Relaxed surfaces of MgNb2Se4 (Pbcn)

Miller indices refer to the conventional cell with roughly a = 13.8 Å, b = 7.0 Å, c = 6.1 Å. A slab's termination, or an adsorbate's site, needn't be the most stable one. Unless it was free, the lattice is the bulk crystal's, which may come from another functional.

A (100) slab (4 Mg, 8 Nb and 16 Se atoms), relaxed in r2SCAN:
28
Lattice="6.0727 0 0 0 6.9852 0 0 0 28.5165" pbc="T T F"
Mg 4.565 2.601 7.912
Se 0.584 2.622 9.146
Se 3.519 0.794 9.158
Se 3.517 4.416 9.152
Se 0.488 6.108 9.157
Nb 5.582 0.863 10.805
Nb 2.557 2.606 10.819
Nb 5.566 4.379 10.813
Nb 2.487 6.093 10.823
Se 3.555 0.839 12.515
Se 0.509 2.631 12.459
Se 3.529 4.349 12.474
Se 0.501 6.125 12.525
Mg 1.529 1.058 14.244
Mg 4.543 5.927 14.272
Se 5.572 0.86 15.991
Se 2.543 2.637 16.043
Se 2.517 6.146 16.001
Se 5.564 4.354 16.058
Nb 3.586 0.892 17.694
Nb 0.506 2.606 17.704
Nb 3.516 4.379 17.698
Nb 0.491 6.122 17.711
Se 5.585 0.877 19.359
Se 2.556 2.569 19.365
Se 5.489 4.363 19.371
Se 2.554 6.191 19.358
Mg 1.508 4.384 20.604

A (100) slab (4 Mg, 8 Nb and 16 Se atoms), relaxed in r2SCAN with the first 14 atoms held:
28
Lattice="6.0727 0 0 0 6.9852 0 0 0 26.7753" pbc="T T F"
Nb 5.557 0.89 10.816
Nb 2.521 2.603 10.832
Nb 5.557 4.382 10.832
Nb 2.521 6.095 10.816
Se 3.546 0.842 12.517
Se 0.483 2.638 12.478
Se 3.519 4.347 12.478
Se 0.509 6.144 12.517
Mg 1.518 1.06 14.258
Mg 4.555 5.925 14.258
Se 5.563 0.842 15.999
Se 2.553 2.638 16.039
Se 5.59 4.347 16.039
Se 2.527 6.144 15.999
Mg 4.471 2.709 7.369
Mg 1.435 4.276 7.369
Se 3.534 0.876 9.139
Se 0.498 6.11 9.139
Se 0.49 2.603 9.173
Se 3.526 4.383 9.173
Nb 3.55 0.891 17.711
Nb 0.519 2.613 17.7
Nb 3.556 4.372 17.7
Nb 0.514 6.094 17.711
Se 5.577 0.869 19.323
Se 2.539 2.631 19.337
Se 5.575 4.354 19.337
Se 2.541 6.116 19.323

A (201) slab (12 Mg, 24 Nb and 48 Se atoms), relaxed in r2SCAN:
84
Lattice="6.9852 0 0 0 18.3358 0 0 0 27.6673" pbc="T T F"
Se 6.142 14.416 6.965
Se 4.36 10.083 7.668
Se 0.857 10.176 7.665
Se 2.749 14.36 7.697
Nb 4.683 12.548 7.906
Nb 0.681 12.636 8.012
Se 2.661 4.061 8.23
Mg 4.682 16.293 8.176
Se 6.171 3.928 8.261
Se 2.711 0.153 8.538
Se 6.097 0.293 8.551
Nb 1.134 2.102 9.202
Nb 4.222 2.129 9.213
Mg 0.871 5.612 9.497
Mg 4.439 5.542 9.6
Nb 2.606 10.431 9.633
Nb 6.111 10.403 9.675
Se 2.623 7.739 9.857
Se 6.12 7.727 9.86
Se 4.366 12.286 10.335
Mg 2.523 14.323 10.3
Se 0.844 12.273 10.445
Se 4.381 16.222 10.828
Se 0.911 16.273 10.866
Se 6.169 2.375 11.019
Se 2.71 2.472 11.179
Nb 6.142 18.145 11.205
Nb 2.664 18.204 11.182
Nb 0.878 8.225 11.831
Nb 4.372 8.18 11.839
Se 0.846 5.639 12.233
Se 2.67 10.111 12.225
Se 4.334 5.598 12.266
Se 6.106 10.062 12.279
Mg 0.864 3.08 12.826
Mg 4.683 12.154 12.902
Se 4.391 0.334 13.052
Se 0.918 0.354 13.065
Se 2.668 14.204 13.173
Se 6.152 14.253 13.21
Nb 0.927 16.127 13.544
Nb 4.388 16.128 13.545
Nb 2.597 6.231 14.122
Nb 6.058 6.232 14.123
Se 0.833 8.105 14.457
Se 4.317 8.154 14.495
Se 2.594 3.688 14.615
Se 6.067 3.668 14.602
Mg 6.121 0.943 14.842
Mg 2.302 10.205 14.766
Se 4.315 12.248 15.443
Se 0.879 12.296 15.388
Se 6.139 16.719 15.435
Se 2.651 16.761 15.401
Nb 6.107 14.133 15.836
Nb 2.613 14.178 15.828
Se 4.275 1.551 16.488
Nb 0.843 4.213 16.462
Nb 4.321 4.154 16.485
Se 0.817 1.647 16.649
Se 2.604 6.136 16.84
Se 6.074 6.085 16.802
Se 6.141 10.085 17.222
Se 2.619 10.072 17.332
Mg 4.462 8.035 17.367
Se 0.865 14.631 17.808
Se 4.362 14.619 17.81
Nb 4.379 11.927 18.034
Nb 0.874 11.955 17.992
Mg 2.546 16.816 18.067
Mg 6.114 16.746 18.17
Nb 2.763 1.894 18.455
Nb 5.851 1.921 18.465
Se 0.888 3.729 19.116
Se 4.274 3.87 19.13
Se 0.814 0.094 19.406
Se 4.324 18.297 19.438
Mg 2.303 6.065 19.492
Nb 6.304 9.723 19.655
Nb 2.303 9.81 19.762
Se 4.236 7.999 19.97
Se 6.128 12.182 20.003
Se 2.626 12.275 19.999
Se 0.843 7.942 20.702
